Relaxed surfaces of Sc5Se7 (P-1)

Miller indices refer to the conventional cell with roughly a = 6.6 Å, b = 6.6 Å, c = 6.6 Å, alpha = 99.6°, beta = 99.6°, gamma = 99.6°. A slab's termination, or an adsorbate's site, needn't be the most stable one. Unless it was free, the lattice is the bulk crystal's, which may come from another functional.

A (2-11) slab (20 Sc and 28 Se atoms), relaxed in r2SCAN+rVV10:
48
Lattice="8.5468 0 0 1.7103 12.0045 0 0 0 23.0639" pbc="T T F"
Se 5.087 1.846 7.012
Se 1.659 3.403 7.123
Se 0.12 0.109 7.441
Se 6.798 5.115 7.396
Se 3.427 6.746 7.422
Se 8.491 8.373 7.427
Se 5.145 10.281 7.494
Sc 5.945 7.805 7.635
Sc 2.669 0.806 7.656
Sc 7.621 2.462 7.651
Sc 4.198 4.191 7.668
Sc 0.86 5.938 7.674
Sc 8.567 8.548 10.097
Sc 5.175 10.3 10.141
Sc 10.249 11.976 10.089
Se 2.582 0.826 10.225
Se 7.675 2.52 10.204
Se 4.261 4.236 10.223
Sc 6.836 5.05 10.193
Se 9.389 5.954 10.243
Sc 3.378 6.783 10.196
Se 5.973 7.669 10.243
Se 2.57 9.384 10.195
Se 7.73 11.084 10.213
Se 5.172 1.668 12.821
Se 1.756 3.382 12.821
Se 6.883 5.1 12.841
Se 8.562 8.51 12.839
Sc 7.767 2.553 12.868
Sc 4.309 4.286 12.871
Se 3.47 6.816 12.86
Se 5.125 10.256 12.851
Sc 7.68 11.04 12.922
Se 1.738 11.957 12.868
Sc 2.577 0.788 12.967
Sc 2.606 9.365 12.975
Sc 5.2 1.531 15.429
Sc 1.738 3.399 15.39
Sc 6.947 5.146 15.396
Sc 3.524 6.875 15.412
Sc 8.475 8.53 15.408
Se 2.654 0.963 15.637
Se 7.718 2.59 15.642
Se 2.477 9.228 15.623
Se 7.71 11.06 15.57
Se 4.346 4.221 15.668
Se 0.939 5.934 15.941
Se 6.057 7.491 16.052

A (10-1) slab (15 Sc and 21 Se atoms), relaxed in r2SCAN+rVV10:
36
Lattice="6.609 0 0 -2.1435 8.2492 0 0 0 29.3928" pbc="T T F"
Se 0.01 5.536 7.467
Se 3.287 3.643 8.171
Sc -0.875 7.665 8.587
Se 0.06 1.72 8.854
Sc 2.11 5.775 9.081
Se 3.48 0.085 9.547
Sc 5.501 4.136 9.479
Sc 2.265 2.414 10.279
Se 4.39 6.452 10.389
Sc 5.564 0.6 11.138
Se 1.059 4.668 11.092
Se 4.471 2.983 11.781
Se 1.174 1.203 12.518
Sc 0.065 3.579 13.324
Se 2.295 7.712 13.25
Sc 3.353 1.796 14.034
Se -1.016 5.926 13.965
Sc 0.04 0.028 14.696
Se 2.272 4.152 14.696
Se 5.56 2.379 15.428
Sc 1.192 6.508 15.359
Se 2.249 0.592 16.142
Sc 4.48 4.726 16.068
Se 3.371 7.101 16.875
Se 0.074 5.322 17.612
Se 3.486 3.637 18.301
Sc -1.02 7.704 18.254
Se 0.154 1.852 19.004
Sc 2.279 5.89 19.113
Se 1.065 8.219 19.846
Sc -0.956 4.168 19.914
Sc 2.435 2.529 20.311
Se 4.484 6.585 20.539
Sc 5.42 0.64 20.806
Se 1.257 4.661 21.222
Se 4.535 2.768 21.926

A (11-1) slab (15 Sc and 21 Se atoms), relaxed in r2SCAN+rVV10 with the first 12 atoms held:
36
Lattice="8.5231 0 0 -2.5911 8.1446 0 0 0 26.2575" pbc="T T F"
Se 6.887 2.157 11.432
Sc 0.893 3.006 11.741
Se 3.447 3.774 11.979
Sc 6.002 4.543 12.217
Se 0.008 5.391 12.526
Se 5.149 6.996 13.114
Sc -0.78 7.789 13.447
Se 4.321 0.48 13.7
Sc 6.878 1.271 13.97
Se 0.911 2.062 14.24
Sc 3.422 2.899 14.493
Se 6.015 3.691 14.826
Se 0.267 7.382 7.472
Se 7.648 0.616 7.948
Se 3.948 2.693 7.897
Sc 5.072 0.433 8.184
Sc 1.625 1.401 8.349
Se 0.894 3.878 9.147
Sc 3.443 4.62 9.594
Se 5.967 5.473 9.68
Sc 0.023 6.247 9.909
Se 2.579 7.082 10.311
Sc 5.106 7.901 10.518
Se 1.769 0.554 10.836
Se 2.601 5.323 15.364
Sc 5.139 6.155 15.702
Se -0.848 6.96 15.958
Sc 1.721 7.741 16.293
Se 6.86 0.372 16.572
Se 3.533 2.035 17.151
Sc 6.092 2.803 17.23
Sc 2.563 4.439 17.779
Se 0.091 3.357 17.949
Sc -0.718 5.728 18.175
Se 5.202 5.144 18.307
Se 1.592 6.674 18.806

A (110) slab (15 Sc and 21 Se atoms), relaxed in r2SCAN+rVV10:
36
Lattice="6.6179 0 0 -0.0503 10.0758 0 0 0 27.8635" pbc="T T F"
Se 5.726 0.879 7.443
Sc 1.078 9.573 8.331
Se 3.139 8.038 8.449
Sc 0.096 2.786 8.94
Se 2.316 1.57 9.286
Se 0.894 5.075 9.698
Sc 4.363 10.055 9.706
Se 6.547 8.619 10.404
Sc 2.217 7.12 10.811
Se 5.478 2.121 11.059
Se 4.35 5.766 11.574
Sc 1.126 0.736 11.705
Sc 6.565 4.346 12.1
Se 3.247 9.311 12.053
Se 2.157 2.926 12.76
Sc 5.398 7.953 12.795
Se 1.047 6.504 13.297
Se 6.581 0.022 13.932
Sc 3.247 5.06 13.932
Se 5.447 3.616 14.566
Sc 1.096 2.167 15.069
Se 4.337 7.194 15.104
Se 3.247 0.809 15.81
Sc 6.547 5.774 15.763
Sc 5.369 9.384 16.158
Se 2.144 4.354 16.29
Se 1.016 8 16.804
Sc 4.277 3 17.053
Se 6.565 1.501 17.459
Sc 2.131 0.065 18.158
Se 5.6 5.045 18.165
Se 4.178 8.551 18.578
Sc 6.399 7.334 18.923
Se 3.356 2.082 19.414
Sc 5.416 0.548 19.533
Se 0.768 9.241 20.42

A (1-11) slab (30 Sc and 42 Se atoms), relaxed in r2SCAN+rVV10:
72
Lattice="8.5857 0 0 -3.4689 16.3098 0 0 0 26.744" pbc="T T F"
Se 1.913 13.718 7.432
Se 7.868 0.186 8.022
Se 1.803 8.094 7.96
Se 2.006 3.043 8.231
Se 4.581 11.097 8.172
Sc 4.196 13.83 8.415
Sc 2.064 5.611 8.652
Se 4.601 5.787 8.749
Se -1.661 13.976 8.847
Sc 1.632 0.418 9.002
Sc 4.188 8.648 8.964
Sc -1.844 11.397 9.544
Se 4.308 0.47 9.626
Sc 4.267 3.143 9.591
Se -1.749 8.569 9.622
Sc 0.907 13.973 9.722
Se 6.846 3.25 10.235
Sc 6.765 5.895 10.233
Se 0.741 11.313 10.191
Sc 0.874 8.66 10.439
Sc 6.948 0.541 10.456
Se 0.773 5.947 10.837
Se 3.386 14.169 10.849
Se 0.858 0.65 11.436
Se 3.388 8.799 11.382
Se 3.421 3.39 11.989
Se 5.952 11.561 11.99
Sc 3.417 0.668 12.243
Sc 5.941 8.863 12.241
Se 0.026 14.314 12.39
Se 5.953 6.19 12.635
Sc 5.989 3.506 12.838
Sc -0.051 11.698 12.761
Se -0.037 8.947 13.032
Se 6.016 0.793 13.058
Sc -0.03 6.259 13.372
Sc 2.528 14.414 13.372
Se -0.024 3.571 13.713
Se 2.509 11.725 13.686
Sc 2.536 9.012 13.906
Sc -0.01 0.82 13.983
Se 2.572 6.328 14.109
Se 5.03 14.514 14.354
Sc 2.584 3.656 14.503
Sc 5.108 11.85 14.501
Se 2.572 0.957 14.754
Se 5.104 9.128 14.755
Se -0.919 11.868 15.308
Se 5.137 3.719 15.362
Se -0.834 6.571 15.907
Se 1.67 14.659 15.895
Sc 7.651 3.858 16.305
Sc 1.577 11.977 16.288
Sc 1.76 6.623 16.511
Se 1.678 9.268 16.509
Se 7.784 1.205 16.553
Sc 4.149 14.855 17.022
Se 1.688 3.949 17.122
Se 4.217 12.048 17.118
Sc 1.783 1.121 17.2
Sc 4.257 9.375 17.153
Sc -1.693 12.1 17.742
Sc 4.337 3.87 17.78
Se -1.869 14.852 17.897
Se 3.924 6.731 17.995
Sc 6.46 6.907 18.092
Sc 0.86 14.998 18.329
Se 6.519 9.475 18.513
Se 3.944 1.421 18.572
Se 0.657 12.332 18.722
Se 6.722 4.424 18.784
Se 3.143 15.11 19.312

A (011) slab (15 Sc and 21 Se atoms), relaxed in r2SCAN+rVV10:
36
Lattice="6.6287 0 0 0.0897 10.0943 0 0 0 26.6956" pbc="T T F"
Se 5.967 9.321 7.452
Se 4.58 2.884 8.016
Se 3.489 6.578 8.373
Sc 1.37 8.074 8.425
Sc 6.598 1.41 8.754
Se 2.39 0.128 9.075
Sc 5.406 4.961 9.308
Sc 4.597 8.592 9.687
Se 1.101 3.606 9.765
Sc 3.334 2.242 10.336
Se 0.08 7.102 10.383
Se 5.559 0.721 11.021
Se 4.454 4.34 11.616
Se 3.461 7.957 12.136
Sc 0.105 2.906 12.254
Se 2.266 1.454 12.71
Sc 5.636 6.531 12.764
Sc 4.441 0.008 13.348
Se 1.172 5.055 13.348
Sc 3.336 3.579 13.932
Se 0.078 8.656 13.985
Sc 2.239 7.204 14.442
Se 5.511 2.152 14.56
Se 4.518 5.769 15.08
Se 3.414 9.389 15.674
Se 2.264 3.008 16.312
Sc 5.639 7.868 16.36
Se 1.243 6.503 16.931
Sc 4.375 1.518 17.008
Sc 3.567 5.149 17.388
Se 6.582 9.982 17.62
Sc 2.374 8.7 17.942
Sc 0.974 2.036 18.271
Se 5.483 3.532 18.323
Se 4.393 7.226 18.68
Se 3.006 0.789 19.243

A (1-12) slab (20 Sc and 28 Se atoms), relaxed in r2SCAN+rVV10 with the first 20 atoms held:
48
Lattice="8.5857 0 0 -1.7496 11.9551 0 0 0 26.8384" pbc="T T F"
Sc 5.192 1.944 11.301
Se 4.293 7.95 11.309
Sc 7.785 4.799 11.727
Se 6.881 10.773 11.719
Se 2.583 1.629 12.09
Se 5.153 4.432 12.465
Sc -0.049 1.262 12.828
Se -0.895 7.244 12.836
Se 1.694 10.067 13.246
Sc 2.544 4.118 13.254
Se 6.022 0.902 13.624
Sc 5.147 6.879 13.624
Se 0.015 3.692 14.002
Sc -0.835 9.641 13.994
Sc 3.507 0.541 14.42
Se 2.603 6.515 14.412
Se 5.142 9.326 14.783
Se 0.875 0.175 15.158
Se 3.414 2.986 15.529
Sc 2.51 8.96 15.521
Se 0.331 4.301 7.04
Se 3.313 6.926 7.909
Sc 6.967 3.645 8.488
Sc 0.886 6.167 8.63
Se 4.468 3.141 8.94
Se 0.455 8.949 9.349
Se 6.833 6.055 9.421
Sc 3.004 9.024 9.386
Se 3.216 11.52 9.933
Sc 4.202 5.501 10.044
Se 7.759 2.337 10.542
Sc 6.864 8.369 10.732
Se 1.701 5.152 10.894
Sc 0.869 11.114 11.057
Sc 6.786 0.018 15.862
Se 6.039 5.693 15.854
Sc 0.845 2.642 16.174
Se -0.072 8.725 16.358
Se 2.651 11.374 16.648
Sc 3.527 5.278 16.864
Sc 6.018 7.961 17.066
Se 7.287 1.978 17.493
Se 0.985 4.787 17.721
Se 3.406 7.846 17.883
Sc 6.809 4.574 18.105
Sc 0.818 7.259 18.214
Se 4.516 4.224 18.949
Se 7.089 7.044 19.293

A (1-11) slab (15 Sc and 21 Se atoms), relaxed in r2SCAN+rVV10 with the first 12 atoms held:
36
Lattice="8.5468 0 0 -2.57 8.192 0 0 0 26.1797" pbc="T T F"
Se 5.998 7.303 11.398
Sc 0.028 8.045 11.704
Se 5.122 0.743 11.944
Sc 7.663 1.477 12.245
Se 1.713 2.333 12.521
Sc 4.28 3.145 12.808
Se 6.848 3.956 13.094
Sc 0.897 4.812 13.371
Se 3.439 5.547 13.672
Sc 5.962 6.437 13.911
Se -0.007 7.179 14.217
Se 7.706 0.621 14.782
Se 1.945 4.341 7.397
Se -1.795 6.012 7.643
Sc 4.244 5.354 8.077
Se 3.341 7.724 8.12
Sc 0.748 6.47 8.416
Se 2.577 0.824 9.037
Sc -2.562 8.181 8.981
Sc 5.167 1.586 9.559
Se 7.689 2.424 9.635
Sc 1.694 3.273 9.891
Se 4.318 4.015 10.25
Se 0.854 5.656 10.824
Se 4.286 2.265 15.296
Sc 6.862 2.999 15.736
Se 0.812 3.92 15.914
Sc 3.377 4.593 16.408
Se 6.017 5.49 16.496
Sc 0.087 6.381 16.67
Sc 5.185 8.01 17.233
Se 2.595 7.012 17.317
Sc 4.166 1.38 17.743
Se 1.719 0.165 17.999
Se 6.763 1.997 18.147
Se 3.392 3.547 18.686
